Relaxed structures: F-43m InP(100) on Pm-3m Mg3NF3(100)

2 cells of InP(100) on 2 of Mg3NF3(100), with [001] along [011]; the film is strained by +0.5% and +0.5% in the plane and −0.5% along its normal. The learned potential PET-MAD placed the film on the substrate, for up to three pairs of terminations. DFT then relaxed up to 6 Å on each side of the interface, with the rest of the substrate held and the rest of the film rigid, and the same atoms of each slab alone.

The interface (30 F, 16 In, 30 Mg, 10 N and 16 P atoms), relaxed in r2SCAN+rVV10:
102
Lattice="4.1812 4.1812 0 -4.1812 4.1812 0 0 0 56" pbc="T T F"
F -0.005 2.088 6.652
Mg 2.087 2.087 6.721
F -2.097 4.179 6.651
F 2.084 4.179 6.651
F -0.005 6.27 6.652
Mg 2.087 6.268 6.721
Mg -0.003 2.087 8.748
Mg -2.096 4.179 8.747
Mg 2.085 4.179 8.747
Mg -0.004 6.269 8.748
N 2.087 2.088 8.774
F -0.003 4.179 8.786
F 4.178 4.179 8.786
N 2.087 6.269 8.774
F -0.002 2.089 10.866
Mg 2.089 2.089 10.865
F -2.094 4.18 10.866
F 2.087 4.18 10.866
F -0.002 6.271 10.866
Mg 2.089 6.271 10.865
F 0 0 12.961
N -2.091 2.091 12.961
Mg 0 2.091 12.961
N 2.091 2.091 12.961
Mg -2.091 4.181 12.961
F 0 4.181 12.961
Mg 2.091 4.181 12.961
Mg 0 6.272 12.961
Mg -2.091 2.091 15.052
F 0 2.091 15.052
Mg 2.091 2.091 15.052
F -2.091 4.181 15.052
F 2.091 4.181 15.052
F 0 6.272 15.052
F 0 0 17.142
N -2.091 2.091 17.142
Mg 0 2.091 17.142
N 2.091 2.091 17.142
Mg -2.091 4.181 17.142
F 0 4.181 17.142
Mg 2.091 4.181 17.142
Mg 0 6.272 17.142
Mg -2.091 2.091 19.233
F 0 2.091 19.233
Mg 2.091 2.091 19.233
F -2.091 4.181 19.233
F 2.091 4.181 19.233
F 0 6.272 19.233
F 0.001 0.001 21.334
N -2.089 2.091 21.336
Mg 0.007 2.091 21.32
N 2.092 2.091 21.323
Mg -2.09 4.189 21.347
F 0.001 4.182 21.333
Mg 2.092 4.176 21.348
Mg -0.005 6.272 21.32
Mg -2.088 2.093 23.408
F 0.053 2.091 23.438
Mg 2.092 2.092 23.436
F 2.094 4.135 23.439
F -2.09 4.231 23.438
F -0.049 6.275 23.437
N -2.088 2.093 25.426
Mg -0.05 2.092 25.465
Mg 0.056 6.274 25.462
F -4.178 4.184 25.633
F 0.004 4.183 25.634
Mg 2.094 4.267 25.75
N -2.087 6.274 25.675
Mg -2.087 4.1 25.754
In -2.082 6.277 27.935
P -2.078 3.911 28.545
P 2.102 4.463 28.544
In -4.17 4.186 30.057
In 0.012 4.186 30.057
P 0.021 2.095 31.526
P 0.004 6.277 31.526
In -2.078 2.095 32.989
In -2.078 6.277 32.989
P -2.078 4.186 34.452
P 2.103 4.186 34.452
In -4.169 4.186 35.916
In 0.012 4.186 35.916
P 0.012 2.095 37.379
P 0.012 6.277 37.379
In -2.078 2.095 38.842
In -2.078 6.277 38.842
P -2.078 4.186 40.306
P 2.103 4.186 40.306
In -4.169 4.186 41.769
In 0.012 4.186 41.769
P 0.012 2.095 43.233
P 0.012 6.277 43.233
In -2.078 2.095 44.696
In -2.078 6.277 44.696
P -2.074 4.181 46.15
P 2.106 4.191 46.15
In -4.165 4.188 47.629
In 0.015 4.189 47.628
P 0.316 2.1 49.175
P -0.272 6.28 49.174
In -2.068 2.09 49.383

The strained slab of F-43m InP(100) alone (16 In and 16 P atoms), relaxed in r2SCAN+rVV10:
32
Lattice="4.1812 4.1812 0 -4.1812 4.1812 0 0 0 34.56" pbc="T T F"
In -2.076 6.277 6.679
P -2.076 3.901 6.926
P 2.105 4.472 6.926
In -4.167 4.186 8.481
In 0.014 4.186 8.482
P 0.017 2.095 9.962
P 0.011 6.277 9.962
In -2.077 2.095 11.423
In -2.077 6.277 11.423
P -2.077 4.186 12.886
P 2.104 4.186 12.886
In -4.167 4.186 14.35
In 0.014 4.186 14.35
P 0.014 2.095 15.813
P 0.014 6.277 15.813
In -2.077 2.095 17.276
In -2.077 6.277 17.276
P -2.077 4.186 18.74
P 2.104 4.186 18.74
In -4.167 4.186 20.203
In 0.014 4.186 20.203
P 0.014 2.095 21.667
P 0.014 6.277 21.667
In -2.077 2.095 23.13
In -2.077 6.277 23.13
P -2.072 4.181 24.584
P 2.107 4.191 24.584
In -4.164 4.188 26.063
In 0.016 4.19 26.062
P 0.317 2.1 27.609
P -0.27 6.28 27.609
In -2.066 2.09 27.817

The interface (30 F, 16 In, 30 Mg, 10 N and 16 P atoms), relaxed in r2SCAN+rVV10:
102
Lattice="4.1812 4.1812 0 -4.1812 4.1812 0 0 0 56" pbc="T T F"
F -0.005 4.178 6.647
F 4.177 4.178 6.647
Mg -0.005 2.087 6.857
N 2.085 2.088 6.895
Mg -2.096 4.178 6.857
Mg 2.086 4.178 6.857
Mg -0.005 6.269 6.857
N 2.085 6.269 6.895
F -0.003 2.087 8.994
Mg 2.087 2.088 8.988
F -2.095 4.179 8.995
F 2.086 4.179 8.995
F -0.003 6.269 8.994
Mg 2.087 6.269 8.988
F 0 0 11.101
Mg -0.001 2.089 11.089
N 2.09 2.089 11.096
Mg -2.091 4.18 11.088
F 0 4.181 11.101
Mg 2.09 4.18 11.088
Mg -0.001 6.27 11.089
N 2.09 6.271 11.096
Mg -2.091 2.091 13.191
F 0 2.091 13.191
Mg 2.091 2.091 13.191
F -2.091 4.181 13.191
F 2.091 4.181 13.191
F 0 6.272 13.191
F 0 0 15.282
N -2.091 2.091 15.282
Mg 0 2.091 15.282
N 2.091 2.091 15.282
Mg -2.091 4.181 15.282
F 0 4.181 15.282
Mg 2.091 4.181 15.282
Mg 0 6.272 15.282
Mg -2.091 2.091 17.372
F 0 2.091 17.372
Mg 2.091 2.091 17.372
F -2.091 4.181 17.372
F 2.091 4.181 17.372
F 0 6.272 17.372
F 0 0 19.463
N -2.091 2.091 19.463
Mg 0 2.091 19.463
N 2.091 2.091 19.463
Mg -2.091 4.181 19.463
F 0 4.181 19.463
Mg 2.091 4.181 19.463
Mg 0 6.272 19.463
Mg -2.09 2.101 21.562
F 0.001 2.089 21.565
F -2.091 4.181 21.559
F 2.092 4.181 21.561
Mg -2.09 6.262 21.562
F 0.001 6.273 21.565
F -4.177 4.182 23.648
F -0.002 4.182 23.648
Mg 2.091 4.182 23.623
N -2.089 2.1 23.664
Mg 0.001 2.09 23.69
Mg -2.088 4.182 23.661
N -2.089 6.263 23.663
Mg 0.001 6.273 23.69
Mg 2.092 2.221 25.741
F 2.092 4.182 25.675
Mg 2.092 6.142 25.742
F 0.002 2.09 25.762
F 0.002 6.274 25.762
F -2.092 4.182 25.904
In -2.079 4.183 28.129
P 2.1 2.377 28.537
P 2.1 5.989 28.537
In 0.01 2.093 30.047
In 0.01 6.274 30.047
P -4.161 4.183 31.526
P 0 4.184 31.526
In -2.08 4.184 32.989
In 2.101 4.184 32.989
P -2.08 2.093 34.452
P -2.08 6.275 34.452
In 0.011 2.093 35.916
In 0.011 6.275 35.916
P -4.171 4.184 37.379
P 0.011 4.184 37.379
In -2.08 4.184 38.842
In 2.101 4.184 38.842
P -2.08 2.093 40.306
P -2.08 6.275 40.306
In 0.011 2.093 41.769
In 0.011 6.275 41.769
P -4.171 4.184 43.233
P 0.011 4.184 43.233
In -2.08 4.184 44.696
In 2.101 4.184 44.696
P -2.076 2.088 46.15
P -2.077 6.28 46.15
In 0.013 2.097 47.628
In 0.014 6.277 47.629
P -3.867 4.188 49.175
P -0.274 4.188 49.174
In 2.112 4.178 49.383

The interface (30 F, 16 In, 30 Mg, 10 N and 16 P atoms), relaxed in r2SCAN+rVV10:
102
Lattice="4.1812 4.1812 0 -4.1812 4.1812 0 0 0 57.6" pbc="T T F"
F -0.005 2.088 6.617
F -2.097 4.179 6.616
F 2.084 4.179 6.616
F -0.005 6.27 6.617
Mg 2.087 2.087 6.686
Mg 2.087 6.268 6.686
Mg -0.003 2.087 8.713
N 2.087 2.088 8.739
Mg -2.096 4.179 8.712
Mg 2.085 4.179 8.712
Mg -0.004 6.269 8.713
N 2.087 6.269 8.739
F -0.003 4.179 8.751
F 4.178 4.179 8.751
F -0.002 2.089 10.831
Mg 2.089 2.089 10.83
F -2.094 4.18 10.831
F 2.087 4.18 10.831
F -0.002 6.271 10.831
Mg 2.089 6.271 10.83
F 0 0 12.926
N -2.091 2.091 12.926
Mg 0 2.091 12.926
N 2.091 2.091 12.926
Mg -2.091 4.181 12.926
F 0 4.181 12.926
Mg 2.091 4.181 12.926
Mg 0 6.272 12.926
Mg -2.091 2.091 15.017
F 0 2.091 15.017
Mg 2.091 2.091 15.017
F -2.091 4.181 15.017
F 2.091 4.181 15.017
F 0 6.272 15.017
F 0 0 17.107
N -2.091 2.091 17.107
Mg 0 2.091 17.107
N 2.091 2.091 17.107
Mg -2.091 4.181 17.107
F 0 4.181 17.107
Mg 2.091 4.181 17.107
Mg 0 6.272 17.107
Mg -2.091 2.091 19.198
F 0 2.091 19.198
Mg 2.091 2.091 19.198
F -2.091 4.181 19.198
F 2.091 4.181 19.198
F 0 6.272 19.198
F -0.001 0.001 21.298
N -2.091 2.092 21.29
Mg -0.003 2.093 21.296
N 2.091 2.091 21.302
Mg -2.092 4.179 21.303
F 0.001 4.183 21.298
Mg 2.092 4.185 21.312
Mg 0.003 6.271 21.297
Mg -2.09 2.11 23.386
F -0.038 2.092 23.413
F -2.091 4.152 23.405
F 2.09 4.22 23.411
Mg -2.091 6.251 23.384
F 0.038 6.272 23.413
N 2.091 2.1 25.428
Mg 0.054 2.094 25.508
N 2.091 6.244 25.497
Mg -0.054 6.275 25.508
Mg 2.091 4.132 25.581
F 0.004 4.183 25.572
F 4.177 4.183 25.573
Mg -2.09 4.255 25.709
P -2.092 2.266 27.338
In 0.401 1.865 28.736
In -0.416 6.046 28.733
P -0.003 3.961 30.188
P -0.001 8.139 30.187
In -2.092 3.945 31.655
In 2.089 4 31.65
P -2.092 6.062 33.124
P 2.089 6.062 33.124
In -0.002 1.88 34.587
In -0.002 6.062 34.587
P -0.002 3.971 36.051
P -0.002 8.152 36.051
In -2.092 3.971 37.514
In 2.089 3.971 37.514
P -2.092 6.062 38.978
P 2.089 6.062 38.978
In -0.002 1.88 40.441
In -0.002 6.062 40.441
P -0.002 3.971 41.904
P -0.002 8.152 41.904
In -2.092 3.971 43.368
In 2.089 3.971 43.368
P -2.092 6.062 44.831
P 2.089 6.062 44.831
In -0.027 1.886 46.291
In 0.022 6.065 46.29
P -0.006 3.975 47.777
P -0.006 8.156 47.776
In 2.086 3.498 49.171
In -2.095 4.46 49.174
P -2.106 6.074 50.995

The strained slab of F-43m InP(100) alone (16 In and 16 P atoms), relaxed in r2SCAN+rVV10:
32
Lattice="4.1812 4.1812 0 -4.1812 4.1812 0 0 0 38.4" pbc="T T F"
P 2.093 5.852 7.186
In -0.486 1.937 8.985
In 0.49 6.12 8.983
P -0.015 4.017 10.397
P 0.018 8.197 10.398
In -2.089 4.001 11.892
In 2.092 3.967 11.87
P -2.089 6.076 13.346
P 2.092 6.076 13.346
In 0.002 1.895 14.809
In 0.002 6.076 14.809
P 0.002 3.986 16.273
P 0.002 8.167 16.273
In -2.089 3.985 17.736
In 2.092 3.986 17.736
P -2.089 6.076 19.2
P 2.092 6.076 19.2
In 0.002 1.895 20.663
In 0.002 6.076 20.663
P 0.002 3.986 22.127
P 0.002 8.167 22.127
In -2.089 3.985 23.59
In 2.092 3.986 23.59
P -2.089 6.076 25.053
P 2.092 6.076 25.053
In -0.024 1.9 26.513
In 0.025 6.08 26.512
P -0.002 3.989 27.999
P -0.002 8.17 27.998
In 2.089 3.513 29.393
In -2.092 4.474 29.396
P -2.103 6.088 31.217
